Relaxed structures from a DFT study of an O vacancy near the interface of amorphous HfO2 on amorphous InGaZn4O7

They can include metastable forms and reference structures, such as a clean host or a free molecule. Learned potentials proposed many of the starting structures, and made any amorphous part.

A periodic cell (Ga11Hf40In11O156Zn44, charge +2), relaxed in r2SCAN:
262
Lattice="11 0 0 0 11 0 0 0 26.5684" pbc="T T T"
O 4.379 8.676 0.126
O 10.939 7.147 0.53
O 2.943 6.53 0.643
O 9.719 9.53 0.849
In 1.451 2.545 0.854
O 6.789 9.029 0.869
Zn 7.311 7.16 1.07
Zn 0.172 10.805 1.053
O 6.162 5.597 1.286
Zn 5.9 1.862 1.422
Zn 2.831 8.42 1.383
O 5.164 0.044 1.513
O 1.316 4.515 1.488
In 8.005 10.577 1.532
O 1.837 9.993 1.612
Zn 4.404 6.044 1.909
O 10.863 1.599 2.016
Zn 10.145 7.952 2.128
Zn 3.329 0.106 2.159
O 7.792 1.49 2.301
Zn 5.551 9.229 2.432
O 2.611 1.897 2.495
O 5.434 3.311 2.615
O 8.933 4.172 2.632
Zn 6.969 4.449 2.631
Ga 9.306 2.403 2.724
O 8.418 7.252 2.751
O 4.286 7.865 2.792
Zn 1.479 5.233 3.23
O 3.459 5.505 3.618
O 0.108 6.562 3.619
O 7.087 9.989 3.552
Zn 0.977 1.879 3.744
In 3.717 3.274 3.697
O 10.213 9.233 3.891
O 4.029 10.578 3.997
In 9.1 5.715 4.108
Zn 8.159 8.6 4.307
Zn 5.831 0.247 4.359
O 9.957 1.915 4.468
O 1.725 3.587 4.457
Ga 3.76 7.178 4.464
O 7.144 4.926 4.59
O 2.216 8.335 4.612
Ga 0.389 8.029 4.694
Zn 10.054 10.986 4.674
O 5.026 2.056 4.959
O 1.275 0.306 5.11
Ga 2.75 10.058 5.127
Zn 6.299 3.415 5.266
O 8.322 7.223 5.648
O 5.097 7.455 5.679
O 10.084 4.968 5.874
Zn 1.073 4.675 5.98
Zn 9.587 3.066 6.052
Zn 6.561 6.195 6.061
O 9.003 10.634 6.261
O 6.045 10.881 6.39
O 2.335 6.053 6.521
O 0.085 8.003 6.507
Ga 1.21 1.278 6.701
Zn 4.647 1.322 6.676
O 7.809 2.45 6.731
O 5.368 4.556 6.743
Zn 5.437 9.022 6.76
O 3.316 9.501 6.833
O 0.43 2.898 6.918
Ga 7.659 0.567 7.04
In 9.489 6.573 7.33
Zn 1.948 7.774 7.291
Zn 10.208 9.601 7.334
O 2.9 1.134 7.445
Zn 3.764 5.25 7.525
O 0.419 0.087 7.892
O 7.609 5.578 7.944
In 6.671 3.647 8.147
O 5.269 2.127 8.32
O 6.449 8.37 8.342
Ga 2.734 10.431 8.438
Zn 0.605 3.805 8.68
O 9.532 8.396 8.707
O 10.641 5.489 8.752
O 7.58 0.317 8.908
O 2.575 4.116 8.887
O 1.804 8.866 8.907
Zn 3.423 2.37 9.241
O 4.352 6.411 9.175
Zn 5.716 0.641 9.54
Zn 4.785 8.32 9.468
O 4.306 10.174 9.523
Ga 0.369 0.859 9.599
In 6.634 6.239 9.674
O 10.648 2.503 9.795
In 7.819 9.124 9.816
O 2.177 0.79 9.921
In 0.18 8.82 10.243
O 6.472 4.15 10.289
In 2.795 5.67 10.423
Zn 8.542 1.044 10.476
Ga 10.402 5.829 10.529
O 10.213 10.772 10.507
O 4.599 1.643 10.833
O 1.01 6.893 10.801
O 8.551 5.862 10.907
O 6.204 7.863 10.915
O 9.348 8.335 11.373
O 7.569 10.572 11.435
Zn 5.101 3.389 11.497
In 3.436 10.876 11.478
Zn 8.066 4.127 11.605
O 3.159 4.102 11.715
Zn 10.66 2.742 11.767
O 10.995 4.623 11.778
O 8.72 2.285 11.934
O 1.631 9.731 11.861
O 3.708 6.797 12.186
Zn 9.272 10.067 12.242
Zn 2.127 7.959 12.303
Zn 2.573 2.455 12.472
Zn 8.348 7.107 12.533
O 4.815 9.705 12.55
Ga 5.192 7.883 12.642
O 0.82 1.78 12.952
Zn 6.409 10.777 13.009
O 3.621 0.955 13.358
O 5.204 3.959 13.356
Zn 0.266 5.575 13.396
O 6.609 7 13.458
O 8.161 4.215 13.605
Zn 3.513 5.062 13.564
Zn 1.014 10.823 13.645
O 6.493 1.594 13.787
Ga 8.184 2.37 13.848
O 1.336 7.129 13.816
O 10.179 9.948 13.859
O 9.585 6.624 13.993
Zn 6.477 5.115 14.095
O 7.176 9.568 14.342
O 2.829 3.193 14.355
Zn 10.713 8.159 14.488
Zn 4.044 10.236 14.605
Hf 4.74 2.253 14.685
O 4.529 8.195 14.688
O 10.807 4.226 14.773
O 2.159 9.649 14.81
O 9.287 1.518 15.043
Hf 1.027 2.653 15
O 3.064 5.711 15.379
Hf 8.739 10.372 15.382
O 1.001 0.796 15.542
Hf 9.196 5.237 15.501
Hf 2.585 7.68 15.474
Hf 6.517 7.887 15.587
O 7.225 5.923 15.725
O 4.706 0.633 15.962
O 4.987 3.697 16.102
O 8.489 8.347 16.14
O 8.074 3.712 16.232
O 0.665 7.88 16.233
O 7.482 0.508 16.502
O 10.282 9.982 16.567
O 1.737 3.301 16.79
Hf 1.325 10.294 16.882
O 5.286 6.605 17.02
O 5.868 9.123 17.048
Hf 3.295 4.623 17.114
O 9.769 6.044 17.236
O 2.915 8.847 17.165
Hf 8.614 2.07 17.304
Hf 6.506 4.748 17.445
Hf 10.102 8.061 17.526
Hf 5.794 0.096 17.661
O 1.905 0.75 18.067
O 10.148 3.521 18.082
O 2.877 6.272 18.232
Hf 4.41 7.935 18.237
O 10.12 1.035 18.251
O 7.191 2.947 18.404
Hf 0.839 2.337 18.516
O 4.798 4.339 18.521
O 0.303 9.467 18.658
O 7.597 5.832 18.772
O 8.713 8.727 18.916
O 7.496 0.408 18.95
O 4.702 9.916 18.97
O 5.033 1.525 19.187
O 2.26 3.845 19.177
Hf 9.474 5.118 19.231
O 0.278 6.954 19.352
Hf 9.341 10.649 19.579
O 5.613 7.458 19.837
Hf 4.127 3.261 20.096
Hf 1.806 5.721 20.058
Hf 7.623 7.748 20.305
Hf 7.164 2.03 20.371
O 8.594 3.687 20.44
Hf 1.043 8.803 20.383
O 0.593 2.033 20.516
O 2.776 7.619 20.522
O 2.358 10.358 20.543
Hf 4.309 0.011 20.551
O 10.914 4.715 20.723
O 8.96 1.17 20.847
O 8.954 6.46 20.924
O 5.834 3.458 21.113
O 10.845 10.385 21.057
O 3.288 1.709 21.191
O 3.513 5.031 21.169
O 8.303 9.572 21.276
O 6.124 0.55 21.419
Hf 9.994 2.779 21.586
Hf 4.65 7.435 21.668
Hf 1.549 0.745 21.841
O 4.667 9.491 21.893
O 10.912 8.045 22.076
O 6.673 8.03 22.162
O 1.373 6.02 22.286
Hf 10.187 5.944 22.464
O 5.684 5.929 22.637
O 7.783 2.556 22.659
Hf 6.545 10.081 22.724
Hf 9.836 9.915 22.843
O 10.807 1.198 22.949
O 1.688 3.328 22.967
Hf 6.498 4.121 22.967
O 1.645 9.768 22.988
Hf 2.92 4.745 23.13
O 10.259 3.992 23.209
O 3.514 7.342 23.347
O 8.229 5.533 23.413
Hf 1.482 7.764 23.483
O 4.582 3.539 23.638
O 8.237 10.929 23.559
O 2.334 1.06 23.777
O 8.787 8.319 23.782
Hf 7.073 7.115 24.088
O 5.68 0.637 24.233
Hf 0.509 2.52 24.494
O 10.91 6.747 24.465
O 5.998 8.927 24.499
Hf 7.727 1.565 24.638
O 10.771 9.69 24.702
Hf 4.025 1.946 24.859
Zn 9.105 4.2 24.906
O 2.421 5.743 24.851
O 7.151 3.63 24.96
Hf 1.819 10.487 24.976
O 9.513 2.144 25.1
O 5.563 6.162 25.247
O 2.119 8.474 25.299
Hf 3.889 7.229 25.448
O 2.359 2.966 25.598
Hf 9.821 8.129 25.624
O 3.623 0.084 25.778
O 10.948 4.146 25.758
O 8.17 7.014 25.893
O 0.792 0.908 26.049
Hf 5.531 10.249 26.04
Zn 5.873 4.448 26.24
O 7.252 0.459 26.306
O 5.071 2.662 26.393
Hf 1.078 5.665 26.409

A periodic cell (Ga11Hf40In11O156Zn44, charge +1, net moment 1 μB), relaxed in r2SCAN:
262
Lattice="11 0 0 0 11 0 0 0 26.5684" pbc="T T T"
O 4.392 8.653 0.127
O 10.95 7.129 0.524
O 2.96 6.506 0.653
O 9.727 9.519 0.821
In 1.48 2.525 0.856
O 6.797 9.008 0.868
Zn 0.176 10.793 1.05
Zn 7.333 7.141 1.09
O 6.181 5.572 1.286
Zn 5.908 1.841 1.432
Zn 2.864 8.398 1.413
O 5.176 0.024 1.497
O 1.323 4.494 1.492
O 1.868 9.985 1.536
In 8.016 10.554 1.54
Zn 4.425 6.01 1.927
O 10.878 1.588 2.002
Zn 10.174 7.949 2.132
Zn 3.341 0.091 2.156
O 7.814 1.485 2.269
O 2.639 1.887 2.496
Zn 5.57 9.207 2.453
O 5.425 3.285 2.609
O 8.929 4.159 2.641
Ga 9.321 2.393 2.726
Zn 6.962 4.415 2.652
O 8.436 7.277 2.747
O 4.308 7.834 2.803
Zn 1.495 5.208 3.24
O 7.092 9.995 3.537
O 3.477 5.479 3.628
O 0.131 6.539 3.609
Zn 1.001 1.889 3.725
In 3.743 3.251 3.748
O 10.302 9.212 3.821
O 4.044 10.535 3.973
In 9.082 5.733 4.093
Zn 5.822 0.243 4.363
Zn 8.223 8.685 4.369
O 9.997 1.899 4.46
O 1.742 3.576 4.466
Ga 3.777 7.145 4.488
O 7.118 4.926 4.592
O 2.25 8.316 4.618
Zn 10.185 10.962 4.636
Ga 0.425 7.999 4.691
O 5.034 2.034 4.999
O 1.319 0.299 5.071
Ga 2.786 10.037 5.143
Zn 6.346 3.381 5.315
O 8.331 7.234 5.62
O 5.107 7.41 5.711
O 10.089 4.967 5.834
Zn 9.609 3.077 6.03
Zn 1.079 4.692 5.982
Zn 6.571 6.158 6.095
O 8.973 10.445 6.055
O 6.057 10.856 6.369
O 2.354 6.046 6.547
O 0.081 7.997 6.496
Ga 1.248 1.304 6.646
O 7.808 2.422 6.633
Zn 4.717 1.325 6.759
O 5.333 4.429 6.81
Zn 5.443 8.997 6.774
Ga 7.74 0.513 6.874
O 0.461 2.922 6.914
O 3.345 9.509 6.857
In 9.475 6.576 7.291
Zn 10.17 9.591 7.332
O 2.916 1.152 7.427
Zn 1.899 7.731 7.363
Zn 3.784 5.261 7.589
O 0.308 0.162 7.767
O 7.597 5.587 7.865
In 6.703 3.577 8.182
O 6.433 8.394 8.379
O 5.3 1.983 8.521
Ga 2.746 10.426 8.455
O 10.724 5.518 8.647
O 7.835 0.273 8.69
Zn 0.64 3.816 8.676
O 9.554 8.388 8.759
O 1.736 8.9 8.909
O 2.58 4.144 9.007
Zn 3.395 2.365 9.227
O 4.297 6.448 9.211
Zn 5.872 0.437 9.507
Ga 0.345 0.92 9.464
Zn 4.775 8.337 9.51
O 4.279 10.208 9.6
In 6.681 6.257 9.662
O 2.129 0.725 9.844
O 10.633 2.553 9.802
In 7.818 9.182 9.835
O 6.506 4.192 10.195
Zn 8.509 1.118 10.324
In 0.109 8.887 10.292
Ga 10.349 5.897 10.372
O 10.229 10.845 10.4
In 2.766 5.723 10.491
O 8.569 6.27 10.739
O 0.874 6.942 10.866
O 6.181 7.89 10.94
O 6.995 10.91 11.013
O 4.031 2.096 11.102
Zn 5.448 3.335 11.475
O 9.11 8.853 11.537
In 3.379 10.959 11.517
Zn 10.647 2.718 11.769
O 10.459 4.651 11.771
O 1.586 9.796 11.922
O 9.002 1.618 12.19
O 2.241 4.565 12.163
O 3.679 6.867 12.192
Zn 8.637 5.231 12.316
Zn 2.117 8.034 12.328
Zn 9.554 10.641 12.265
Zn 2.646 2.63 12.41
Ga 5.176 7.897 12.568
O 4.737 9.696 12.595
Zn 6.382 10.794 12.845
Zn 8.138 7.945 12.93
O 0.901 1.855 12.969
O 5.08 4.014 13.23
Zn 0.651 5.396 13.152
O 3.619 0.872 13.481
Zn 3.481 5.154 13.613
O 6.46 6.996 13.561
O 6.456 1.613 13.693
O 8.101 4.112 13.704
Zn 1.069 10.885 13.716
Ga 8.202 2.258 13.785
O 1.321 7.124 13.805
O 9.378 6.641 13.885
O 10.244 9.959 13.91
O 7.354 9.545 14.015
Zn 6.365 5.035 14.164
O 2.893 3.159 14.417
Zn 10.684 8.078 14.352
Zn 4.034 10.234 14.634
Hf 4.731 2.209 14.683
O 10.876 4.31 14.68
O 4.459 8.244 14.837
O 2.129 9.689 14.919
Hf 1.062 2.694 14.992
O 9.237 1.521 15.127
O 3.068 5.751 15.422
Hf 8.718 10.332 15.35
Hf 9.227 5.243 15.457
Hf 2.513 7.705 15.52
O 0.937 0.858 15.597
O 7.211 5.864 15.738
Hf 6.375 7.765 15.672
O 4.715 0.684 16.033
O 5.08 3.758 16.025
O 8.379 8.357 16.105
O 0.565 7.887 16.181
O 8.178 3.741 16.305
O 7.451 0.446 16.479
O 10.201 9.997 16.606
O 1.765 3.325 16.809
Hf 1.259 10.308 16.902
Hf 3.337 4.613 17.102
O 5.291 6.588 17.068
O 5.824 9.114 17.065
O 9.756 6.047 17.207
Hf 8.653 2.013 17.252
O 2.805 8.801 17.264
Hf 6.558 4.68 17.458
Hf 10.02 8.066 17.482
Hf 5.797 0.078 17.688
O 1.911 0.728 18.084
O 10.197 3.513 18.087
O 2.896 6.22 18.249
O 10.132 1.028 18.271
Hf 4.359 7.929 18.288
O 7.196 2.868 18.368
Hf 0.86 2.332 18.528
O 4.82 4.258 18.499
O 0.238 9.436 18.666
O 7.618 5.799 18.786
O 7.506 0.354 18.946
O 8.669 8.694 18.907
O 4.683 9.891 18.995
O 5.05 1.492 19.22
O 2.277 3.808 19.22
Hf 9.509 5.097 19.221
O 0.298 6.91 19.362
Hf 9.348 10.609 19.577
O 5.617 7.428 19.841
Hf 4.14 3.232 20.11
Hf 1.823 5.686 20.072
Hf 7.178 1.994 20.349
Hf 7.628 7.703 20.312
O 8.611 3.65 20.405
Hf 1.047 8.767 20.364
O 0.6 2.009 20.526
O 2.812 7.606 20.481
O 2.362 10.326 20.543
Hf 4.316 10.983 20.58
O 10.926 4.685 20.733
O 8.967 1.131 20.843
O 8.974 6.429 20.929
O 5.862 3.429 21.108
O 10.862 10.357 21.058
O 3.297 1.681 21.206
O 3.551 5.024 21.172
O 8.328 9.531 21.277
O 6.147 0.517 21.422
Hf 9.989 2.748 21.586
Hf 4.666 7.406 21.676
Hf 1.551 0.711 21.842
O 4.677 9.464 21.914
O 10.932 8.025 22.068
O 6.683 8.004 22.164
O 1.4 6.008 22.277
Hf 10.209 5.915 22.465
O 5.707 5.9 22.638
O 7.825 2.542 22.652
Hf 6.565 10.055 22.734
Hf 9.85 9.889 22.84
O 10.819 1.176 22.949
O 1.723 3.332 22.984
Hf 6.527 4.094 22.963
O 1.674 9.747 22.996
Hf 2.959 4.743 23.141
O 10.279 3.966 23.204
O 3.522 7.298 23.346
O 8.249 5.511 23.413
Hf 1.492 7.749 23.488
O 4.609 3.515 23.63
O 8.258 10.913 23.552
O 2.334 1.045 23.78
O 8.794 8.303 23.785
Hf 7.087 7.089 24.097
O 5.705 0.611 24.222
Hf 0.537 2.498 24.491
O 10.919 6.728 24.455
O 6.015 8.899 24.501
Hf 7.748 1.54 24.646
O 10.794 9.655 24.692
Hf 4.045 1.923 24.852
Zn 9.13 4.173 24.906
O 2.433 5.717 24.863
O 7.174 3.608 24.955
Hf 1.839 10.465 24.99
O 9.534 2.123 25.098
O 5.572 6.134 25.243
O 2.139 8.447 25.297
Hf 3.899 7.204 25.462
O 2.39 2.94 25.604
Hf 9.828 8.111 25.63
O 3.648 0.061 25.76
O 10.973 4.125 25.751
O 8.18 6.989 25.895
O 0.807 0.893 26.04
Hf 5.552 10.222 26.048
Zn 5.9 4.424 26.247
O 7.282 0.42 26.293
O 5.105 2.63 26.378
Hf 1.093 5.645 26.423

A periodic cell (Ga11Hf40In11O156Zn44, charge +1, net moment 1 μB), relaxed in r2SCAN:
262
Lattice="11 0 0 0 11 0 0 0 26.5684" pbc="T T T"
O 4.376 8.625 0.169
O 10.95 7.102 0.529
O 2.959 6.472 0.677
O 9.729 9.487 0.831
In 1.492 2.477 0.859
O 6.788 8.961 0.891
Zn 7.357 7.101 1.108
Zn 0.185 10.752 1.061
O 6.2 5.536 1.308
Zn 5.938 1.785 1.408
O 1.308 4.443 1.485
Zn 2.875 8.347 1.503
O 5.189 10.975 1.524
O 1.869 9.938 1.557
In 8.01 10.502 1.561
O 10.895 1.54 2.016
Zn 4.456 6.005 1.962
Zn 3.352 0.035 2.165
Zn 10.202 7.922 2.152
O 7.837 1.427 2.301
O 2.664 1.837 2.478
Zn 5.571 9.126 2.501
O 5.46 3.218 2.587
O 8.95 4.106 2.653
Zn 6.977 4.359 2.673
Ga 9.341 2.34 2.755
O 8.464 7.244 2.754
O 4.293 7.774 2.89
Zn 1.523 5.156 3.22
O 3.503 5.393 3.609
O 0.17 6.496 3.62
O 7.094 9.943 3.556
Zn 1.03 1.824 3.716
In 3.781 3.192 3.723
O 10.33 9.158 3.849
O 4.051 10.544 4
In 9.108 5.697 4.086
Zn 5.841 0.231 4.351
O 1.774 3.506 4.434
Zn 8.264 8.677 4.415
O 10.027 1.848 4.486
O 7.152 4.873 4.603
Ga 3.701 7.005 4.616
O 2.262 8.31 4.585
Ga 0.462 7.948 4.723
Zn 10.213 10.911 4.67
O 5.068 2.03 5.019
O 1.33 0.254 5.082
Ga 2.805 9.995 5.158
Zn 6.4 3.349 5.402
O 8.375 7.191 5.623
O 5.133 7.341 5.726
O 10.139 4.937 5.82
Zn 1.137 4.68 5.905
Zn 9.637 3.052 6.047
Zn 6.628 6.117 6.1
O 8.982 10.333 6.055
O 2.485 6.06 6.29
O 6.068 10.811 6.359
O 0.174 7.935 6.538
Ga 1.245 1.307 6.625
O 7.843 2.355 6.615
Zn 5.462 8.952 6.724
Zn 4.735 1.285 6.757
Ga 7.77 0.451 6.853
O 0.533 2.96 6.889
O 5.427 4.449 6.885
O 3.368 9.452 6.877
In 9.573 6.557 7.266
O 2.912 1.101 7.393
Zn 10.281 9.554 7.35
Zn 3.815 5.266 7.528
Zn 2.087 7.684 7.467
O 0.154 0.294 7.718
O 7.745 5.531 7.865
In 6.759 3.543 8.305
O 6.446 8.308 8.353
O 5.266 1.976 8.513
Ga 2.751 10.442 8.452
Zn 0.698 3.818 8.65
O 7.794 0.197 8.672
O 10.852 5.556 8.652
O 9.537 8.376 8.76
O 1.554 9.068 8.825
O 3.598 6.854 8.866
O 2.644 4.175 8.955
Zn 3.395 2.381 9.22
Ga 0.317 0.94 9.446
Zn 4.748 8.316 9.443
Zn 5.839 0.468 9.532
In 6.897 6.381 9.577
O 4.263 10.211 9.602
O 2.114 0.768 9.825
O 10.704 2.608 9.808
In 7.824 9.276 9.783
O 5.973 4.563 10.034
Zn 8.405 1.274 10.264
In 0.058 8.933 10.31
In 2.712 5.785 10.431
Ga 10.402 5.893 10.367
O 10.169 10.894 10.379
O 8.629 6.23 10.751
O 0.848 7.009 10.887
O 6.134 7.891 10.862
O 6.978 10.958 11.02
O 4.021 2.125 11.105
Zn 5.302 3.529 11.43
O 9.056 8.883 11.517
In 3.362 10.981 11.508
Zn 10.629 2.729 11.761
O 10.513 4.673 11.787
O 1.571 9.826 11.92
O 2.275 4.597 12.114
O 3.674 6.896 12.108
O 8.972 1.664 12.182
Zn 9.479 10.698 12.231
Zn 2.122 8.068 12.319
Zn 2.617 2.643 12.395
Zn 8.739 5.311 12.4
Ga 5.178 7.908 12.497
O 4.723 9.7 12.577
Zn 6.346 10.835 12.846
O 0.883 1.872 12.968
Zn 8.133 8.014 12.962
O 5.078 4.045 13.25
Zn 0.7 5.407 13.165
O 3.615 0.872 13.478
O 6.448 7.04 13.535
Zn 3.471 5.164 13.612
O 6.451 1.628 13.739
O 8.105 4.141 13.709
Zn 1.037 10.897 13.713
Ga 8.189 2.288 13.788
O 1.333 7.145 13.793
O 9.365 6.678 13.894
O 10.209 9.979 13.867
O 7.335 9.589 14.012
Zn 6.379 5.078 14.132
Zn 10.698 8.112 14.343
O 2.87 3.174 14.387
Zn 4.007 10.238 14.629
Hf 4.716 2.219 14.687
O 10.873 4.346 14.685
O 4.434 8.259 14.854
O 2.096 9.69 14.923
Hf 1.044 2.709 14.991
O 9.232 1.546 15.129
Hf 8.709 10.358 15.342
O 3.053 5.755 15.418
Hf 9.216 5.263 15.475
Hf 2.499 7.71 15.535
O 0.935 0.87 15.592
O 7.193 5.885 15.727
Hf 6.347 7.785 15.671
O 4.697 0.691 16.036
O 5.048 3.758 16.037
O 8.36 8.382 16.096
O 0.542 7.854 16.172
O 8.166 3.762 16.309
O 7.448 0.456 16.488
O 10.211 9.997 16.572
O 1.754 3.332 16.804
Hf 1.255 10.325 16.909
Hf 3.322 4.621 17.111
O 5.275 6.598 17.068
O 5.812 9.123 17.072
O 9.728 6.063 17.227
Hf 8.644 2.029 17.254
O 2.786 8.815 17.275
Hf 6.538 4.687 17.456
Hf 9.998 8.085 17.471
Hf 5.785 0.088 17.692
O 1.903 0.747 18.085
O 10.181 3.519 18.084
O 10.117 1.027 18.268
O 2.884 6.233 18.251
Hf 4.346 7.935 18.298
O 7.177 2.868 18.364
Hf 0.844 2.343 18.535
O 4.806 4.267 18.508
O 0.217 9.444 18.66
O 7.592 5.791 18.791
O 8.652 8.694 18.907
O 7.488 0.349 18.957
O 4.668 9.899 18.998
O 5.041 1.494 19.229
O 2.264 3.815 19.218
Hf 9.484 5.098 19.232
O 0.297 6.92 19.376
Hf 9.332 10.609 19.584
O 5.603 7.436 19.85
Hf 4.129 3.234 20.117
Hf 1.807 5.688 20.086
Hf 7.614 7.712 20.325
Hf 7.16 1.988 20.353
O 8.595 3.642 20.406
Hf 1.03 8.764 20.364
O 0.584 2.006 20.528
O 2.797 7.604 20.499
O 2.347 10.326 20.538
Hf 4.303 10.981 20.587
O 10.909 4.684 20.733
O 8.951 1.127 20.849
O 8.957 6.428 20.931
O 5.85 3.424 21.115
O 10.847 10.351 21.064
O 3.282 1.68 21.206
O 3.54 5.019 21.18
O 8.318 9.525 21.281
O 6.134 0.511 21.432
Hf 9.973 2.742 21.594
Hf 4.654 7.4 21.69
Hf 1.537 0.705 21.845
O 4.657 9.461 21.925
O 10.92 8.016 22.069
O 6.667 8.004 22.179
O 1.388 5.993 22.283
Hf 10.194 5.91 22.474
O 5.7 5.892 22.646
O 7.814 2.532 22.661
Hf 9.836 9.873 22.849
Hf 6.538 10.056 22.758
O 10.808 1.168 22.952
O 1.713 3.318 22.992
Hf 6.518 4.084 22.974
O 1.666 9.733 22.992
O 10.266 3.958 23.207
Hf 2.951 4.73 23.152
O 8.237 5.502 23.415
O 3.513 7.271 23.357
Hf 1.486 7.737 23.487
O 4.6 3.499 23.636
O 8.246 10.9 23.565
O 2.332 1.024 23.78
O 8.783 8.289 23.794
Hf 7.073 7.076 24.11
O 5.699 0.586 24.227
Hf 0.529 2.484 24.498
O 10.913 6.715 24.452
O 5.995 8.879 24.522
Hf 7.736 1.524 24.665
O 10.79 9.634 24.695
Hf 4.043 1.9 24.855
Zn 9.122 4.161 24.912
O 2.429 5.692 24.879
O 7.17 3.596 24.966
Hf 1.836 10.445 24.99
O 9.525 2.103 25.105
O 5.562 6.116 25.26
O 2.14 8.43 25.294
Hf 3.884 7.183 25.491
O 2.385 2.915 25.605
Hf 9.827 8.089 25.638
O 10.963 4.111 25.743
O 3.643 0.039 25.772
O 8.18 6.965 25.899
O 0.802 0.865 26.045
Hf 5.538 10.187 26.081
O 7.266 0.402 26.318
Zn 5.896 4.404 26.268
O 5.111 2.6 26.371
Hf 1.092 5.614 26.435
